Relaxed structures: SrPd2InSi

Films of SrPd2InSi with (100) faces were cut to different thicknesses. Each has the bulk's composition, and bare surfaces. Indices refer to the conventional cell of the ordered crystal (P4/nmm). The in-plane lattice was held at the bulk's, and all atoms relaxed.

SrPd2InSi (P4/nmm), relaxed in r2SCAN+SOC (our DFT code):
{"group": "P4/nmm", "origin": 2, "cell": {"a": 4.394, "c": 10.677}, "sites": [["In", "2b", 0.25, 0.75, 0.5], ["Pd", "2a", 0.25, 0.75, 0], ["Pd", "2c", 0.25, 0.25, 0.3331], ["Si", "2c", 0.25, 0.25, 0.108], ["Sr", "2c", 0.25, 0.25, 0.7661]]}

SrPd2InSi (P4/nmm), relaxed in optB88-vdW (CP2K):
{"group": "P4/nmm", "origin": 2, "cell": {"a": 4.43, "c": 10.806}, "sites": [["In", "2b", 0.25, 0.75, 0.5], ["Pd", "2a", 0.25, 0.75, 0], ["Pd", "2c", 0.25, 0.25, 0.3312], ["Si", "2c", 0.25, 0.25, 0.1079], ["Sr", "2c", 0.25, 0.25, 0.7667]]}

The (100) surface of SrPd2InSi (P4/nmm), 4.3 Å film, relaxed in r2SCAN (our DFT code):
10
Lattice="4.3947 0 0 0 10.683 0 0 0 15.1698" pbc="T T F"
Sr 0 8.317 6.408
Si 0 1.151 6.518
In 2.197 5.12 6.52
Pd 2.197 0.243 6.728
Pd 0 3.498 6.776
Pd 2.197 7.185 8.394
Pd 0 10.44 8.441
In 0 5.563 8.65
Si 2.197 9.532 8.652
Sr 2.197 2.366 8.762

The (100) surface of SrPd2InSi (P4/nmm), 4.3 Å film, relaxed in PBEsol (our DFT code):
10
Lattice="4.3397 0 0 0 10.6763 0 0 0 15.1698" pbc="T T F"
Sr 0 8.32 6.431
Si 0 1.165 6.514
In 2.17 5.108 6.52
Pd 2.17 0.231 6.727
Pd 0 3.492 6.808
Pd 2.17 7.184 8.362
Pd 0 10.446 8.443
In 0 5.568 8.65
Sr 2.17 2.356 8.739
Si 2.17 9.511 8.656

The (100) surface of SrPd2InSi (P4/nmm), 4.3 Å film, relaxed in r2SCAN+SOC (our DFT code):
10
Lattice="4.394 0 0 0 10.6789 0 0 0 15.1698" pbc="T T F"
Sr 0 8.311 6.408
Si 0 1.151 6.518
In 2.197 5.12 6.52
Pd 2.197 0.244 6.729
Pd 0 3.499 6.773
Pd 2.197 7.18 8.397
Pd 0 10.435 8.441
In 0 5.559 8.65
Si 2.197 9.527 8.652
Sr 2.197 2.367 8.762

The (100) surface of SrPd2InSi (P4/nmm), 4.3 Å film, relaxed in optB88-vdW (CP2K):
10
Lattice="4.4302 0 0 0 10.8046 0 0 0 15.1698" pbc="T T F"
In 2.215 5.186 6.438
Sr 0 8.409 6.434
Si 0 1.158 6.467
Pd 2.215 0.21 6.707
Pd 0 3.523 6.805
Pd 2.215 7.281 8.365
Pd 0 10.595 8.463
Sr 2.215 2.395 8.736
In 0 5.619 8.732
Si 2.215 9.647 8.703

The (100) surface of SrPd2InSi (P4/nmm), 6.5 Å film, relaxed in r2SCAN (our DFT code):
15
Lattice="4.3947 0 0 0 10.683 0 0 0 17.3397" pbc="T T F"
In 2.197 5.283 6.406
Si 0 1.105 6.486
Pd 0 3.504 6.501
Sr 0 8.254 6.493
Pd 2.197 0.169 6.765
Sr 2.197 2.576 8.67
In 0 5.284 8.67
Pd 2.197 7.074 8.67
Si 2.197 9.457 8.67
Pd 0 10.653 8.67
Pd 2.197 0.169 10.575
Pd 0 3.504 10.839
Sr 0 8.254 10.847
Si 0 1.105 10.854
In 2.197 5.283 10.934

The (100) surface of SrPd2InSi (P4/nmm), 6.5 Å film, relaxed in PBEsol (our DFT code):
15
Lattice="4.3397 0 0 0 10.6763 0 0 0 17.3397" pbc="T T F"
In 2.17 5.267 6.406
Si 0 1.125 6.504
Pd 0 3.507 6.514
Sr 0 8.246 6.537
Pd 2.17 0.169 6.78
Sr 2.17 2.579 8.67
In 0 5.278 8.67
Pd 2.17 7.06 8.67
Si 2.17 9.438 8.67
Pd 0 10.645 8.67
Pd 2.17 0.169 10.56
Si 0 1.125 10.836
Pd 0 3.507 10.825
Sr 0 8.246 10.803
In 2.17 5.267 10.933

The (100) surface of SrPd2InSi (P4/nmm), 6.5 Å film, relaxed in r2SCAN+SOC (our DFT code):
15
Lattice="4.394 0 0 0 10.6789 0 0 0 17.3397" pbc="T T F"
In 2.197 5.281 6.406
Si 0 1.106 6.487
Pd 0 3.505 6.499
Sr 0 8.249 6.493
Pd 2.197 0.169 6.767
Sr 2.197 2.577 8.67
In 0 5.282 8.67
Pd 2.197 7.069 8.67
Si 2.197 9.451 8.67
Pd 0 10.648 8.67
Pd 2.197 0.169 10.573
Pd 0 3.505 10.84
Sr 0 8.249 10.847
Si 0 1.106 10.853
In 2.197 5.281 10.934

The (100) surface of SrPd2InSi (P4/nmm), 6.5 Å film, relaxed in optB88-vdW (CP2K):
15
Lattice="4.4302 0 0 0 10.8046 0 0 0 17.3397" pbc="T T F"
In 2.215 5.341 6.295
Si 0 1.119 6.443
Pd 0 3.535 6.501
Sr 0 8.348 6.514
Pd 2.215 0.155 6.729
Sr 2.215 2.603 8.67
In 0 5.354 8.67
Pd 2.215 7.176 8.67
Si 2.215 9.581 8.67
Pd 0 10.78 8.67
Pd 2.215 0.155 10.611
Pd 0 3.535 10.839
Sr 0 8.348 10.826
Si 0 1.119 10.896
In 2.215 5.341 11.044

The (100) surface of SrPd2InSi (P4/nmm), 8.7 Å film, relaxed in r2SCAN (our DFT code):
20
Lattice="4.3947 0 0 0 10.683 0 0 0 19.5095" pbc="T T F"
In 2.197 5.224 6.328
Sr 0 8.334 6.448
Si 0 1.132 6.523
Pd 0 3.513 6.537
Pd 2.197 0.187 6.798
Pd 2.197 7.066 8.509
In 0 5.351 8.62
Pd 0 0.002 8.717
Sr 2.197 2.589 8.715
Si 2.197 9.454 8.681
Si 0 1.229 10.828
Sr 0 8.094 10.794
Pd 2.197 10.681 10.793
In 2.197 5.332 10.89
Pd 0 3.617 11.001
Pd 0 10.496 12.711
Pd 2.197 7.17 12.973
Si 2.197 9.551 12.987
Sr 2.197 2.348 13.061
In 0 5.459 13.182

The (100) surface of SrPd2InSi (P4/nmm), 8.7 Å film, relaxed in PBEsol (our DFT code):
20
Lattice="4.3397 0 0 0 10.6763 0 0 0 19.5095" pbc="T T F"
In 2.17 5.207 6.332
Pd 0 3.506 6.535
Sr 0 8.313 6.514
Si 0 1.142 6.582
Pd 2.17 0.165 6.864
Pd 2.17 7.028 8.51
In 0 5.313 8.636
Sr 2.17 2.602 8.705
Si 2.17 9.393 8.721
Pd 0 10.655 8.749
Pd 2.17 0.021 10.761
Si 0 1.283 10.789
Sr 0 8.074 10.805
In 2.17 5.363 10.873
Pd 0 3.649 11
Pd 0 10.511 12.646
Si 2.17 9.534 12.928
Sr 2.17 2.363 12.996
Pd 2.17 7.171 12.974
In 0 5.47 13.177

The (100) surface of SrPd2InSi (P4/nmm), 8.7 Å film, relaxed in r2SCAN+SOC (our DFT code):
20
Lattice="4.394 0 0 0 10.6789 0 0 0 19.5095" pbc="T T F"
In 2.197 5.222 6.327
Sr 0 8.329 6.448
Si 0 1.131 6.525
Pd 0 3.512 6.534
Pd 2.197 0.185 6.801
Pd 2.197 7.06 8.508
In 0 5.347 8.619
Pd 0 0.001 8.718
Sr 2.197 2.59 8.713
Si 2.197 9.446 8.683
Pd 2.197 -0.001 10.791
Si 0 1.233 10.827
Sr 0 8.089 10.796
In 2.197 5.332 10.89
Pd 0 3.619 11.001
Pd 0 10.494 12.708
Pd 2.197 7.167 12.976
Si 2.197 9.548 12.985
Sr 2.197 2.35 13.062
In 0 5.457 13.183

The (100) surface of SrPd2InSi (P4/nmm), 8.7 Å film, relaxed in optB88-vdW (CP2K):
20
Lattice="4.4302 0 0 0 10.8046 0 0 0 19.5095" pbc="T T F"
In 2.215 5.278 6.206
Si 0 1.125 6.457
Pd 0 3.529 6.527
Sr 0 8.414 6.454
Pd 2.215 0.152 6.756
Pd 2.215 7.163 8.506
In 0 5.401 8.611
Sr 2.215 2.607 8.688
Si 2.215 9.561 8.69
Pd 0 10.797 8.701
Pd 2.215 0.007 10.808
Si 0 1.243 10.819
Sr 0 8.198 10.822
In 2.215 5.404 10.898
Pd 0 3.642 11.004
Pd 0 10.652 12.753
Pd 2.215 7.276 12.983
Sr 2.215 2.39 13.056
Si 2.215 9.679 13.052
In 0 5.526 13.303
